Relaxed structures: amorphous SiO2/HfO2 with an oxide layer of 75% Sc and 25% Te

Each slab has the added oxide between SiO2 below and HfO2 above. Learned potentials melted, quenched and relaxed it. DFT then relaxed only its middle, for up to 12 steps.

A slab (Hf24O109Sc6Si24Te2), relaxed in r2SCAN:
165
Lattice="10.5 0 0 0 10.5 0 0 0 29" pbc="T T F"
O 3.78 10.468 5.241
O 1.109 0.936 5.32
O 9.047 0.356 5.53
O 6.567 9.819 5.5
O 8.426 7.992 5.658
Si 2.573 0.771 6
Si 8.095 9.594 6.032
Si 10.237 1.318 6.155
O 10.096 2.97 6.165
O 6.473 6.124 6.157
Si 5.128 10.182 6.165
O 3.135 2.263 6.339
O 8.878 5.301 6.404
Si 7.968 6.648 6.514
O 5.051 3.951 6.684
O 5.435 1.147 6.847
Si 4.541 2.48 7.135
Si 9.962 4.317 7.127
O 4.681 8.892 7.05
Si 5.628 5.337 7.307
O 0.673 5.413 7.406
O 2.347 10.496 7.436
O 8.275 9.634 7.645
O 10.433 0.871 7.709
O 2.32 7.533 7.825
O 4.578 6.407 7.915
O 7.896 7.128 8.083
Si 3.906 7.888 8.064
Si 0.96 6.769 8.3
O 10.276 7.886 8.288
Si 1.273 0.52 8.54
O 6.603 4.826 8.506
O 9.624 3.639 8.574
Si 8.754 8.41 8.596
O 4.354 2.448 8.742
O 1.861 1.815 9.311
O 3.989 8.505 9.58
O 0.925 9.925 9.665
Si 3.171 2.629 9.827
O 1.154 6.307 9.83
O 2.73 4.172 10.025
Si 6.756 5.152 10.091
Si 9.426 3.635 10.166
O 8.695 8.531 10.183
O 8.221 4.614 10.513
O 6.533 6.62 10.705
O 9.092 2.155 10.758
Si 1.557 5.041 10.751
O 0.278 4.067 10.924
O 5.709 4.151 10.86
Si 4.047 9.036 11.119
O 3.654 1.991 11.25
Si 1.005 9.819 11.27
O 5.178 10.136 11.344
Si 9.205 7.852 11.576
O 2.546 9.529 11.671
O 0.163 8.569 11.869
O 0.387 0.639 11.959
Si 9.456 1.391 12.131
O 9.447 6.353 12.074
O 2 5.626 12.164
O 4.227 7.773 12.174
O 8.276 0.376 12.53
Si 5.767 3.978 12.456
Sc 6.182 7.262 12.541
O 7.98 8.327 12.542
Sc 6.032 0.721 12.804
Si 3.422 2.427 12.804
O 6.732 2.735 12.86
O 1.855 2.743 12.965
O 4.231 3.831 13.006
O 6.146 5.341 13.25
Sc 2.473 7.108 13.21
O 9.733 2.474 13.405
O 6.033 9.354 13.716
O 4.152 1.428 13.851
Sc 9.648 5.883 13.975
Si 0.719 2.874 14.083
Hf 8.2 9.481 14.208
O 0.576 4.393 14.625
O 0.869 6.932 14.576
O 3.419 6.324 14.733
O 7.339 0.852 14.789
Sc 7.792 2.884 14.81
O 6.057 7.098 14.944
O 8.839 7.582 14.884
O 10.014 9.926 14.892
O 8.275 4.854 15.122
Hf 5.066 5.266 15.21
O 1.131 1.919 15.289
O 5.894 3.372 15.333
Te 5.197 8.897 15.403
O 3.428 4.035 15.905
Hf 0.031 8.131 16.032
Hf 4.46 2.184 16.135
Hf 1.847 5.319 16.058
O 6.988 9.075 16.148
O 5.206 0.269 16.163
O 1.654 9.583 16.368
Hf 0.123 0.73 16.46
O 8.895 1.727 16.52
Sc 7.774 6.303 16.509
Hf 7.287 0.551 16.92
O 1.923 7.222 16.993
O 5.661 5.694 17.119
O 9.666 6.709 17.097
O 9.428 9.522 17.354
O 6.268 2.143 17.522
Si 2.479 8.672 17.482
O 0.908 4.741 17.62
O 4.102 8.77 17.621
O 3.735 2.074 17.942
O 1.073 1.205 18.114
O 7.918 5.271 18.379
O 7.078 10.265 18.802
Hf 9.962 5.348 18.92
O 7.054 7.705 18.855
O 1.785 9.064 18.897
Hf 6.07 5.659 19.146
Hf 5.21 2.029 19.196
Hf 8.737 8.899 19.153
Hf 5.425 8.924 19.268
Te 1.38 0.287 19.697
O 5.05 3.939 19.672
O 9.703 7.285 19.746
O 9.954 0.019 19.782
O 4.547 0.194 19.801
O 9.718 3.741 19.844
O 4.713 7.135 19.767
O 0.643 2.002 21.413
O 5.896 2.002 21.419
O 0.646 5.498 21.411
O 5.896 5.503 21.42
O 0.645 8.999 21.413
O 5.899 8.999 21.418
O 3.371 2.004 21.615
O 8.616 2.003 21.607
O 3.369 5.505 21.614
O 8.619 5.505 21.606
O 3.368 9.006 21.615
O 8.62 9.003 21.607
Hf 4.484 0.254 21.906
Hf 9.734 0.254 21.895
Hf 4.485 3.756 21.904
Hf 9.733 3.754 21.893
Hf 4.483 7.256 21.905
Hf 9.735 7.254 21.894
Hf 1.897 2.003 22.999
Hf 7.15 2.001 23.001
Hf 1.897 5.501 23
Hf 7.152 5.504 23.001
Hf 1.895 9.002 23.001
Hf 7.152 9 23.001
O 0.604 0.253 23.368
O 3.044 0.254 23.43
O 5.858 0.253 23.376
O 8.3 0.252 23.422
O 0.604 3.754 23.367
O 3.045 3.754 23.427
O 5.857 3.756 23.376
O 8.298 3.754 23.419
O 0.603 7.253 23.368
O 3.043 7.254 23.428
O 5.857 7.258 23.375
O 8.3 7.252 23.424

A slab (Hf24O109Sc6Si24Te2), relaxed in r2SCAN:
165
Lattice="10.5 0 0 0 10.5 0 0 0 29" pbc="T T F"
O 0.8 4.905 5.226
O 2.121 7.28 5.21
O 3.674 9.359 5.516
O 4.831 1.484 5.62
O 0.813 2.128 5.572
O 10.127 7.461 5.582
O 3.021 3.514 5.687
Si 0.868 6.426 5.794
O 6.137 9.443 5.851
Si 1.425 3.586 5.975
O 0.05 10.174 5.985
Si 4.831 10.38 6.094
Si 3.241 7.932 6.182
Si 4.372 2.923 6.376
O 5.405 4.219 6.36
O 4.287 6.705 6.367
Si 9.913 8.779 6.535
O 6.742 6.724 6.603
Si 0.687 0.964 6.722
Si 6.857 8.357 6.847
O 8.355 8.876 6.765
Si 5.452 5.758 6.974
O 1.055 6.288 7.413
O 2.126 0.716 7.464
O 1.073 3.748 7.55
O 2.691 8.242 7.7
O 4.603 10.493 7.687
O 10.264 1.556 7.945
O 4.023 2.496 7.919
O 0.096 8.623 7.997
Si 3.498 0.993 8.317
Si 1.317 7.613 8.303
O 6.269 8.581 8.333
O 5.309 5.519 8.58
Si 0.381 2.865 8.705
O 9.687 3.5 9.626
O 1.545 2.454 9.76
O 1.367 7.167 9.84
O 3.458 0.672 9.887
Si 6.292 8.68 9.935
Si 5.591 5.837 10.132
O 6.533 7.145 10.4
O 4.787 8.979 10.426
O 7.325 9.791 10.536
O 4.132 5.985 10.79
O 6.341 4.622 10.85
Si 3.626 9.94 10.914
O 8.218 1.785 11.08
Si 9.215 3.07 11.143
O 2.196 9.22 11.103
Si 1.571 2.96 11.298
O 1.972 4.508 11.297
Si 1.508 7.778 11.328
Si 7.845 0.331 11.705
O 0.1 2.662 11.93
Si 3.145 5.438 11.941
O 8.596 4.316 11.96
O 0.048 7.961 11.976
O 2.633 2.173 12.194
Si 7.02 4.566 12.328
O 2.331 6.815 12.332
O 9.323 10.283 12.29
O 3.992 10.464 12.404
O 8.068 8.011 12.832
Si 9.477 8.75 12.844
O 6.872 0.329 12.965
Si 3.128 1.064 13.217
O 6.44 3.376 13.174
O 3.837 4.711 13.176
O 6.693 5.929 13.2
Si 7.037 7.343 13.888
O 1.892 0.406 14.029
O 4.175 1.583 14.316
O 5.804 8.343 14.298
Sc 4.946 3.508 14.405
O 9.913 9.002 14.394
Sc 10.436 0.525 14.517
Sc 5.861 0.22 14.606
O 9.258 2.08 14.804
O 2.248 8.149 15.01
Te 2.838 6.383 15.304
O 6.391 2.036 15.378
O 7.694 7.181 15.396
Sc 2.565 9.84 15.821
O 4.327 4.515 16.028
O 7.886 4.413 16.087
Te 8.021 2.552 16.152
Sc 9.142 8.346 16.18
O 4.588 9.941 16.215
O 7.672 9.733 16.325
O 0.655 10.448 16.281
Sc 5.858 8.093 16.374
O 1.402 6.002 16.464
O 4.043 6.97 16.678
O 6.281 6.45 17.811
O 9.477 6.479 17.811
O 2.646 1.173 17.935
Hf 4.529 5.096 17.91
O 9.675 3.866 18.023
O 2.538 9.149 17.953
O 6.104 1.063 18.097
O 6.157 3.875 18.067
O 2.586 4.221 18.138
O 9.608 9.062 18.053
O 9.563 1.06 18.168
Hf 7.89 5.143 18.166
Hf 0.742 5.155 18.187
O 6.018 9.019 18.21
Hf 4.372 0.017 18.344
Hf 0.842 0.06 18.36
Hf 7.825 10.441 18.383
O 0.989 6.729 19.439
O 4.211 6.705 19.39
Hf 2.644 2.688 19.52
Hf 6.088 2.553 19.591
Hf 9.599 2.556 19.602
Hf 6.088 7.638 19.618
Hf 9.588 7.745 19.556
Hf 2.627 7.96 19.59
O 0.921 1.524 19.782
O 4.319 1.474 19.806
O 7.862 6.627 19.774
O 7.83 1.448 19.867
O 0.815 4.027 20.012
O 4.398 3.992 19.957
O 7.907 3.993 19.95
O 0.845 9.236 20.014
O 7.881 9.169 20.004
O 4.274 9.251 20.03
O 2.604 2.843 21.663
O 6.102 2.845 21.664
O 9.603 2.839 21.666
O 2.604 8.091 21.678
O 6.102 8.092 21.679
O 9.603 8.089 21.677
O 2.604 0.117 21.866
O 6.107 0.117 21.868
O 9.604 0.112 21.871
O 2.603 5.369 21.863
O 6.109 5.369 21.868
O 9.606 5.367 21.864
Hf 0.854 4.255 22.148
Hf 4.355 4.257 22.148
Hf 7.856 4.255 22.152
Hf 0.856 9.503 22.162
Hf 4.354 9.504 22.162
Hf 7.853 9.503 22.164
Hf 2.606 1.594 23.248
Hf 6.105 1.593 23.249
Hf 9.605 1.589 23.25
Hf 2.605 6.836 23.258
Hf 6.106 6.838 23.259
Hf 9.606 6.835 23.258
O 0.857 2.884 23.619
O 4.351 2.885 23.619
O 7.851 2.882 23.621
O 0.855 8.13 23.634
O 4.353 8.131 23.634
O 7.85 8.129 23.635
O 0.855 0.445 23.68
O 4.355 0.446 23.679
O 7.855 0.444 23.684
O 0.854 5.689 23.679
O 4.355 5.69 23.678
O 7.86 5.689 23.682

A slab (Hf24O109Sc6Si24Te2), relaxed in r2SCAN:
165
Lattice="10.5 0 0 0 10.5 0 0 0 29" pbc="T T F"
O 8.537 1.519 5.209
O 7.627 9.33 5.246
O 7.318 6.586 5.311
O 9.685 7.836 5.441
O 8.149 4.062 5.484
O 0.241 3.421 5.552
O 1.026 5.926 5.715
Si 7.677 0.293 5.94
Si 9.214 2.897 5.868
O 5.529 4.662 5.856
Si 8.112 7.9 5.876
Si 7.079 5.138 6.046
O 2.837 4.144 6.103
Si 0.442 7.311 6.294
O 6.146 0.677 6.373
Si 1.261 4.443 6.353
O 1.574 8.473 6.56
Si 4.309 4.074 6.782
O 4.557 2.524 7.094
O 8.451 0.153 7.358
O 9.367 2.627 7.466
O 7.882 7.853 7.497
O 7.405 5.312 7.637
Si 5.653 1.527 7.693
O 10.353 6.924 7.745
O 3.285 7.091 7.858
Si 2.449 8.462 7.943
O 0.984 4.418 7.973
Si 8.473 1.536 8.226
O 4.376 4.827 8.216
O 7.002 2.208 8.296
O 3.362 9.729 8.291
O 2.146 1.516 8.428
Si 7.291 6.694 8.486
O 5.745 7.101 8.634
Si 4.351 6.326 8.792
Si 3.422 0.644 9.027
O 5.003 0.855 8.971
Si 0.234 7.522 9.242
O 1.548 8.456 9.264
Si 0.552 4.598 9.515
O 9.692 8.772 9.614
O 8.811 0.882 9.698
O 0.869 6.16 9.925
Si 1.617 1.752 9.979
O 9.505 4.582 9.985
O 7.784 6.457 9.965
O 1.195 3.266 10.236
O 3.784 6.299 10.308
Si 9.747 10.221 10.374
O 0.603 0.607 10.493
O 3.033 1.099 10.572
Si 8.765 5.668 10.972
O 9.532 6.987 11.585
Si 3.349 5.961 11.86
O 9.6 9.777 11.977
O 2.376 4.743 12.132
O 8.162 4.782 12.143
O 7.445 8.516 12.334
Te 3.173 9.105 12.253
O 4.905 8.429 12.375
O 2.551 7.333 12.466
O 5.96 0.257 12.586
O 4.754 5.738 12.606
Si 9.019 8.238 12.551
O 7.99 2.236 13.041
O 10.283 3.215 13.043
Si 6.185 9.254 13.039
Si 8.717 3.678 13.244
Sc 9.768 1.104 13.534
Sc 5.816 1.995 13.527
O 3.627 2.052 13.562
Sc 1.796 3.476 13.575
Si 5.503 5.477 14.004
O 9.509 7.859 13.991
O 3.038 9.855 13.967
O 1.266 1.34 14.119
O 5.924 3.929 14.074
O 6.749 6.519 14.209
Si 2.819 0.974 14.493
O 8.506 4.325 14.688
O 6.143 9.114 14.66
O 8.842 0.294 14.934
Sc 8.587 6.431 15.142
O 1.866 4.513 15.179
O 6.343 1.603 15.377
O 4.682 5.809 15.36
O 3.315 1.128 15.997
Hf 7.214 10.367 15.958
Sc 6.819 3.636 16.059
Te 1.599 6.176 16.131
Hf 5.814 7.323 16.102
O 10.23 5.734 16.189
O 4.142 8.267 16.44
O 7.921 8.277 16.386
O 7.479 5.546 16.709
O 0.637 7.835 17.438
O 8.11 3.095 17.492
O 5.549 3.211 17.578
O 8.171 0.094 17.706
Hf 4.258 1.633 17.737
O 5.644 10.386 17.65
Hf 9.181 4.848 17.834
O 0.062 3.332 17.936
O 1.954 5.579 17.899
Hf 9.318 8.752 17.939
O 0.134 10.452 17.972
O 5.8 7.253 18.096
Sc 9.436 1.637 18.331
Hf 4.24 8.799 18.344
O 3.185 0.084 18.593
O 2.991 2.824 18.616
O 9.118 6.786 18.596
Hf 1.05 6.99 19.262
Hf 6.61 3.369 19.377
Hf 1.384 3.454 19.399
O 2.592 8.269 19.363
Hf 1.434 10.234 19.438
Hf 6.829 10.482 19.438
O 8.063 4.815 19.512
Hf 7.119 6.703 19.516
O 7.897 8.729 19.455
O 7.983 1.696 19.711
O 5.383 1.635 19.769
O 0.496 1.644 19.884
O 5.637 5.15 19.922
O 0.355 5.168 19.911
O 0.082 8.706 19.905
O 5.395 8.942 19.973
O 6.646 3.423 21.539
O 6.645 6.927 21.542
O 6.644 10.434 21.538
O 1.399 3.418 21.56
O 1.397 6.923 21.563
O 1.399 10.425 21.561
O 4.117 3.425 21.743
O 9.372 3.42 21.747
O 4.115 6.927 21.74
O 4.115 10.426 21.741
O 9.371 10.422 21.745
O 9.372 6.923 21.75
Hf 5.234 1.676 22.022
Hf 10.489 1.671 22.042
Hf 5.233 5.176 22.023
Hf 10.486 5.171 22.045
Hf 5.232 8.678 22.021
Hf 10.488 8.674 22.044
Hf 2.654 3.422 23.142
Hf 7.894 3.421 23.128
Hf 2.654 6.924 23.142
Hf 7.895 6.924 23.129
Hf 2.654 10.424 23.143
Hf 7.895 10.425 23.127
O 1.358 1.676 23.519
O 6.602 1.68 23.499
O 1.357 5.173 23.519
O 6.601 5.178 23.496
O 1.358 8.675 23.519
O 6.602 8.683 23.492
O 3.803 1.673 23.559
O 9.044 1.671 23.561
O 3.801 5.175 23.557
O 9.041 5.171 23.56
O 3.802 8.674 23.558
O 9.042 8.674 23.562

A slab (Hf24O109Sc6Si24Te2), relaxed in r2SCAN:
165
Lattice="10.5 0 0 0 10.5 0 0 0 29" pbc="T T F"
O 0.289 7.352 5.267
O 8.168 8.371 5.265
O 7.539 0.433 5.425
O 5.524 9.154 5.396
O 8.546 5.795 5.474
O 2.95 8.216 5.471
O 7.878 3.098 5.801
Si 9.219 7.242 5.8
Si 7.068 9.426 5.867
O 3.415 0.221 6.127
Si 4.06 9.236 6.126
O 9.895 1.526 6.194
O 10.325 4.081 6.172
Si 1.636 7.568 6.193
Si 8.265 1.59 6.302
O 1.94 2.366 6.32
Si 8.732 4.411 6.293
Si 0.412 2.685 6.737
O 2.099 6.208 6.966
Si 2.875 1.327 7.171
O 9.375 7.399 7.417
O 1.203 8.597 7.383
O 7.112 9.356 7.499
O 4.313 8.902 7.677
O 4.19 2.051 7.817
O 8.316 4.594 7.837
O 7.849 1.303 7.881
O 9.588 9.929 8.13
Si 10.303 8.498 8.18
O 1.874 0.763 8.361
O 0.317 2.795 8.365
O 5.764 4.244 8.366
O 3.12 4.274 8.391
Si 2.657 5.803 8.44
Si 8.041 10.284 8.466
Si 4.426 3.384 8.719
O 3.954 6.67 8.896
Si 7.234 4.457 9.02
Si 4.486 8.173 9.08
Si 0.988 1.727 9.394
O 1.452 5.918 9.507
O 5.99 8.067 9.623
O 0.098 8.159 9.722
O 7.449 5.863 9.795
O 7.68 9.985 10.004
O 7.435 3.338 10.179
O 3.678 9.046 10.179
O 4.505 3.03 10.295
O 10.382 1.103 10.396
O 2.01 2.444 10.425
Si 0.66 6.877 10.522
Si 6.842 8.817 10.777
O 9.845 6.155 11.108
Si 3.391 2.327 11.232
Si 8.227 6.191 11.158
O 3.838 0.804 11.522
O 7.709 7.681 11.568
Si 4.178 9.743 11.558
O 1.662 7.269 11.712
Si 7.538 3.373 11.815
O 5.775 9.514 11.775
Si 9.834 1.119 11.957
O 8.714 2.308 12.146
O 7.939 4.963 12.207
O 9.377 10.138 12.361
O 3.24 3.017 12.695
O 6.206 3.158 12.674
O 3.383 9.02 12.747
O 0.492 1.427 13.097
Si 2.357 7.814 13.055
O 0.51 4.371 13.355
O 3.12 6.67 13.942
Sc 4.829 2.715 13.984
Sc 1.579 2.776 13.978
O 1.246 8.333 14.111
Te 9.856 5.51 14.22
Sc 10.076 9.733 14.163
O 5.596 1.03 14.41
Te 5.19 6.154 14.713
O 8.729 0.647 14.945
O 9.106 8.178 14.939
O 2.914 1.627 15.103
O 4.584 4.451 15.257
O 8.982 4.269 15.386
O 0.613 5.958 15.616
Hf 6.886 0.638 15.685
O 6.907 6.017 15.735
O 6.521 9.078 15.744
O 0.78 0.005 15.785
Sc 2.187 7.379 15.781
O 0.797 3.172 15.917
O 3.363 9.573 15.893
Si 2.377 0.379 15.97
Sc 9.503 2.181 15.972
O 4.4 7.121 16.144
O 7.356 2.577 16.296
Hf 7.96 7.742 16.388
Hf 4.925 9.022 17.101
Hf 7.572 4.371 17.236
Hf 0.554 4.642 17.287
O 2.298 5.925 17.45
O 1.562 8.348 17.415
O 5.693 0.394 17.47
O 8.955 6.041 17.473
O 2.212 0.635 17.619
O 9.364 0.863 17.593
O 9.163 8.641 17.832
O 9.467 3.5 17.934
Sc 3.785 4.573 17.946
O 5.76 5.131 17.942
O 6.528 7.994 18.018
Hf 0.315 9.887 18.003
O 1.856 3.573 18.44
O 4.252 2.783 18.603
O 4.05 8.135 18.753
O 7.214 3.018 18.911
Hf 2.169 7.281 19.087
Hf 5.759 1.544 19.151
Hf 2.462 1.823 19.188
Hf 8.974 1.925 19.214
Hf 5.692 6.702 19.215
Hf 9.379 7.129 19.217
O 0.464 5.888 19.451
O 0.493 0.852 19.609
O 0.511 8.511 19.603
O 7.531 0.589 19.724
O 3.838 5.744 19.66
O 7.588 6.105 19.746
O 4.019 0.574 19.766
O 2.247 1.813 21.329
O 5.743 1.81 21.328
O 9.246 1.808 21.328
O 2.239 7.061 21.323
O 5.746 7.059 21.325
O 9.248 7.058 21.325
O 2.245 4.535 21.519
O 5.747 4.533 21.519
O 9.246 4.53 21.515
O 2.246 9.787 21.52
O 5.746 9.783 21.517
O 9.246 9.782 21.516
Hf 0.497 0.403 21.81
Hf 3.997 0.404 21.811
Hf 7.496 0.401 21.81
Hf 7.497 5.65 21.808
Hf 0.495 5.652 21.807
Hf 3.995 5.651 21.807
Hf 2.245 3.067 22.912
Hf 5.745 3.065 22.91
Hf 9.246 3.066 22.91
Hf 2.244 8.315 22.908
Hf 5.745 8.316 22.907
Hf 9.246 8.315 22.908
O 0.496 1.775 23.283
O 3.997 1.776 23.284
O 7.495 1.774 23.279
O 0.493 4.217 23.337
O 3.995 4.217 23.337
O 7.497 4.216 23.338
O 0.495 7.024 23.281
O 3.992 7.026 23.275
O 7.497 7.024 23.277
O 0.494 9.466 23.337
O 3.996 9.466 23.337
O 7.495 9.465 23.336

A slab (Hf24O109Sc6Si24Te2), relaxed in r2SCAN:
165
Lattice="10.5 0 0 0 10.5 0 0 0 29" pbc="T T F"
O 8.62 4.161 5.139
O 5.714 4.137 5.332
O 0.747 5.16 5.297
O 2.702 7.331 5.425
O 5.277 7.773 5.611
O 7.341 6.293 5.749
O 3.892 2.138 5.759
Si 7.195 4.681 5.81
O 3.81 9.864 5.937
Si 10.064 4.243 5.959
O 3.202 4.806 6.048
Si 2.022 5.938 6.014
Si 4.367 3.67 6.182
Si 3.845 8.242 6.179
O 0.061 2.708 6.308
O 7.486 8.92 6.397
Si 6.628 7.547 6.465
O 9.301 0.423 6.578
Si 3.911 0.792 6.717
Si 8.727 9.537 7.229
O 7.202 4.192 7.348
O 9.757 8.275 7.311
Si 9.943 1.676 7.432
O 9.688 4.899 7.41
O 1.394 6.51 7.397
O 2.667 0.768 7.728
O 5.21 1.019 7.713
O 4.679 3.568 7.771
O 3.847 7.892 7.783
O 6.277 7.185 8.032
Si 0.535 7.675 8.117
Si 8.517 4.153 8.267
O 8.979 2.593 8.384
O 1.433 8.998 8.361
O 0.371 0.977 8.564
Si 5.148 2.332 8.7
O 8.257 10.079 8.679
Si 1.675 0.043 8.765
Si 4.896 7.31 8.89
O 6.536 2.676 9.494
O 0.084 7.062 9.549
O 8.227 5.037 9.555
O 4.465 5.932 9.624
O 4.067 2.12 9.87
O 4.867 8.369 10.057
Si 7.854 10.293 10.236
O 2.178 0.076 10.29
O 6.253 10.322 10.502
O 2.075 5.727 10.697
O 8.21 1.247 10.924
Si 0.625 6.376 10.919
Si 7.099 2.456 11.015
Si 3.664 5.696 11.044
Si 8.513 5.117 11.13
O 8.487 9.063 11.106
Si 5.327 9.243 11.291
Si 4.239 2.589 11.407
O 10.108 5.165 11.357
O 4 4.168 11.531
O 7.861 3.734 11.691
O 7.844 6.472 11.726
Si 2.657 0.179 11.83
O 5.756 2.228 11.921
O 0.58 7.463 12.099
O 4.047 9.834 12.057
O 3.113 1.72 12.197
O 4.023 6.754 12.177
Si 7.857 8.025 12.208
O 6.288 8.486 12.381
O 1.48 10.185 12.787
O 8.728 8.182 13.573
Hf 0.535 8.642 13.636
Sc 4.316 7.109 14.112
Te 2.59 3.737 14.299
Te 9.088 1.378 14.407
O 4.203 5.175 14.388
O 2.211 7.992 14.477
O 10.2 10.411 14.898
O 7.497 0.774 15.144
O 1.614 5.183 15.077
O 6.281 7.408 15.129
O 1.519 2.503 15.353
O 4.015 2.927 15.424
Hf 8.299 7.38 15.531
O 8.429 5.486 15.587
O 10.426 7.883 15.602
O 9.364 2.676 15.705
Hf 1.762 6.831 16.176
O 3.787 7.002 16.208
Sc 4.734 4.82 16.299
O 6.339 3.506 16.418
Sc 0.77 9.897 16.636
Sc 6.296 1.383 16.704
Hf 8.202 3.904 16.777
Sc 2.737 2.28 16.889
O 5.466 9.984 16.879
Sc 5.627 7.85 17.029
O 2.61 0.211 17.079
O 3.13 4.324 17.427
O 7.837 7.986 17.427
O 1.535 8.325 17.698
O 0.726 5.589 17.752
O 5.488 5.931 17.892
O 10.439 0.424 17.968
O 7.741 2.031 17.986
O 4.697 1.666 18.23
O 8.627 5.027 18.347
Hf 4.078 10.181 18.301
O 1.918 2.464 18.82
O 4.653 8.311 18.79
Si 10.015 5.57 18.871
Hf 2.043 4.487 19.081
O 10.03 7.09 19.471
Hf 8.258 8.227 19.503
Hf 0.974 0.847 19.597
Hf 5.015 6.424 19.74
O 2.712 6.554 19.665
Hf 1.448 8.091 19.684
Hf 8.226 1.313 19.813
Hf 5.28 3.031 19.773
O 7.427 9.975 19.756
O 2.659 9.89 19.918
O 0.136 4.614 20.011
O 6.343 4.598 20.105
O 6.79 7.197 20.081
O 3.687 4.331 20.165
O 10.353 9.525 20.174
O 10.054 1.785 20.375
O 6.519 1.793 20.532
O 1.451 3.108 21.797
O 4.95 3.113 21.794
O 8.458 3.108 21.796
O 1.455 8.357 21.804
O 4.954 8.362 21.802
O 8.463 8.357 21.805
O 1.45 0.385 22
O 4.952 0.387 21.994
O 8.455 0.383 21.998
O 1.453 5.636 21.997
O 4.954 5.64 21.989
O 8.455 5.636 21.994
Hf 3.204 4.525 22.278
Hf 6.703 4.526 22.277
Hf 10.204 4.523 22.282
Hf 3.201 9.774 22.287
Hf 6.702 9.774 22.286
Hf 10.204 9.771 22.291
Hf 1.451 1.863 23.384
Hf 4.951 1.863 23.378
Hf 8.453 1.86 23.383
Hf 1.454 7.108 23.389
Hf 4.956 7.109 23.384
Hf 8.457 7.107 23.388
O 6.7 3.157 23.748
O 3.202 0.717 23.809
O 6.7 0.717 23.807
O 10.201 0.715 23.813
O 3.201 3.158 23.753
O 10.202 3.156 23.758
O 3.207 5.963 23.806
O 6.704 5.963 23.805
O 10.203 5.961 23.81
O 3.203 8.405 23.761
O 6.705 8.405 23.758
O 10.207 8.404 23.767
